Relaxed crystal structures

SbAsPCl13 (Cmc21), relaxed in r2SCAN+rVV10:
{"group": "Cmc2_1", "cell": {"a": 9.951, "b": 15.807, "c": 11.418}, "sites": [["Sb", "4a", 0, 0.2132, 0], ["As", "4a", 0, 0.4538, 0.1482], ["P", "4a", 0, 0.1327, 0.4627], ["Cl", "4a", 0, 0.0894, 0.1199], ["Cl", "4a", 0, 0.1305, 0.6333], ["Cl", "4a", 0, 0.25, 0.4115], ["Cl", "4a", 0, 0.3373, 0.8816], ["Cl", "4a", 0, 0.4434, 0.3417], ["Cl", "8b", 0.1599, 0.0761, 0.4034], ["Cl", "8b", 0.1673, 0.4569, 0.6327], ["Cl", "8b", 0.1712, 0.2728, 0.1241], ["Cl", "8b", 0.1708, 0.1522, 0.8804]]}

Li2Sb(AsF6)F6 (R-3), relaxed in r2SCAN+rVV10:
{"group": "R-3", "cell": {"a": 4.897, "c": 26.659}, "sites": [["Sb", "3a", 0, 0, 0], ["As", "3b", 0, 0, 0.5], ["Li", "6c", 0, 0, 0.2473], ["F", "18f", 0.3257, 0.0254, 0.0414], ["F", "18f", 0.303, 0.0277, 0.5376]]}

Li2SbAsO6 (R3), relaxed in r2SCAN+rVV10:
{"group": "R3", "cell": {"a": 5.011, "c": 14.098}, "sites": [["Sb", "3a", 0, 0, 0.16], ["As", "3a", 0, 0, 0.8421], ["Li", "3a", 0, 0, 0.3727], ["Li", "3a", 0, 0, 0.6392], ["O", "9b", 0.3427, 0.0439, 0.2437], ["O", "9b", 0.6993, 0.9865, 0.7598]]}

CaSbAsO6 (P312), relaxed in r2SCAN+rVV10:
{"group": "P312", "cell": {"a": 5.047, "c": 5.015}, "sites": [["Ca", "1a", 0, 0, 0], ["Sb", "1d", "1/3", "2/3", 0.5], ["As", "1f", "2/3", "1/3", 0.5], ["O", "6l", 0.3824, 0.0207, 0.2893]]}

Li2SbAsO4F4 (P-1), relaxed in r2SCAN+rVV10:
{"group": "P-1", "cell": {"a": 5.471, "b": 4.552, "c": 5.157, "alpha": 89.53, "beta": 110.68, "gamma": 90.75}, "sites": [["Sb", "1a", 0, 0, 0], ["As", "1g", 0, 0.5, 0.5], ["Li", "1f", 0.5, 0, 0.5], ["Li", "1e", 0.5, 0.5, 0], ["O", "2i", 0.8762, 0.3223, 0.1682], ["O", "2i", 0.1336, 0.7948, 0.3548], ["F", "2i", 0.3557, 0.1627, 0.1273], ["F", "2i", 0.32, 0.3291, 0.6117]]}

Zn3Sb2As2O6F6 (Fmm2), relaxed in r2SCAN+rVV10:
{"group": "Fmm2", "cell": {"a": 11.308, "b": 11.453, "c": 8.028}, "sites": [["Zn", "4a", 0, 0, 0.505], ["Zn", "8b", 0.25, 0.25, -0.0131], ["Sb", "8d", 0.1635, 0, 0.1643], ["As", "8c", 0, 0.1466, 0.8538], ["O", "4a", 0, 0, 0.2505], ["O", "4a", 0, 0, 0.761], ["O", "16e", 0.1198, 0.1241, 0.9952], ["F", "8b", 0.25, 0.25, 0.2382], ["F", "16e", 0.1319, 0.1186, 0.49]]}

Mg3Sb2As2O6F6 (Fmm2), relaxed in r2SCAN+rVV10:
{"group": "Fmm2", "cell": {"a": 11.188, "b": 11.343, "c": 7.962}, "sites": [["Mg", "4a", 0, 0, 0.505], ["Mg", "8b", 0.25, 0.25, -0.0101], ["Sb", "8d", 0.1647, 0, 0.1663], ["As", "8c", 0, 0.1474, 0.8543], ["O", "4a", 0, 0, 0.2527], ["O", "4a", 0, 0, 0.7612], ["O", "16e", 0.1207, 0.1247, 0.9964], ["F", "8b", 0.25, 0.25, 0.241], ["F", "16e", 0.1304, 0.12, 0.4942]]}

Na6SbAsO6 (Fmm2), relaxed in r2SCAN:
{"group": "Fmm2", "cell": {"a": 13.21, "b": 13.305, "c": 9.341}, "sites": [["Sb", "8d", 0.1437, 0, 0.155], ["As", "8c", 0, 0.1538, 0.8605], ["O", "8d", 0.1301, 0, 0.3647], ["O", "16e", 0.2409, 0.1114, 0.1413], ["O", "8c", 0, 0.133, 0.6715], ["O", "16e", 0.1041, 0.2388, 0.8782], ["Na", "8d", 0.3796, 0, 0.126], ["Na", "16e", 0.2432, 0.1367, 0.3896], ["Na", "8c", 0, 0.379, 0.9111], ["Na", "16e", 0.1353, 0.2426, 0.6318]]}

Al2SbAsO8 (P2), relaxed in r2SCAN+rVV10:
{"group": "P2", "cell": {"a": 4.36, "b": 5.349, "c": 4.813, "beta": 90.87}, "sites": [["Sb", "1a", 0, 0.17, 0], ["As", "1b", 0, 0.836, 0.5], ["Al", "1c", 0.5, 0.6578, 0], ["Al", "1d", 0.5, 0.3584, 0.5], ["O", "2e", 0.2841, 0.3972, 0.1731], ["O", "2e", 0.2564, 0.6237, 0.6661], ["O", "2e", 0.2304, 0.883, 0.1828], ["O", "2e", 0.2339, 0.1108, 0.6585]]}

Na2SbAsO6 (R3), relaxed in r2SCAN+rVV10:
{"group": "R3", "cell": {"a": 5.107, "c": 15.689}, "sites": [["Sb", "3a", 0, 0, 0.163], ["As", "3a", 0, 0, 0.8403], ["Na", "3a", 0, 0, 0.3606], ["Na", "3a", 0, 0, 0.6435], ["O", "9b", 0.3454, 0.0603, 0.2377], ["O", "9b", 0.695, 0.9688, 0.7672]]}

NaLiSbAsO6 (R3), relaxed in r2SCAN+rVV10:
{"group": "R3", "cell": {"a": 5.07, "c": 15.29}, "sites": [["Sb", "3a", 0, 0, 0.1615], ["As", "3a", 0, 0, 0.8389], ["Li", "3a", 0, 0, 0.3873], ["Na", "3a", 0, 0, 0.6422], ["O", "9b", 0.346, 0.06, 0.2363], ["O", "9b", 0.6947, 0.9843, 0.7638]]}
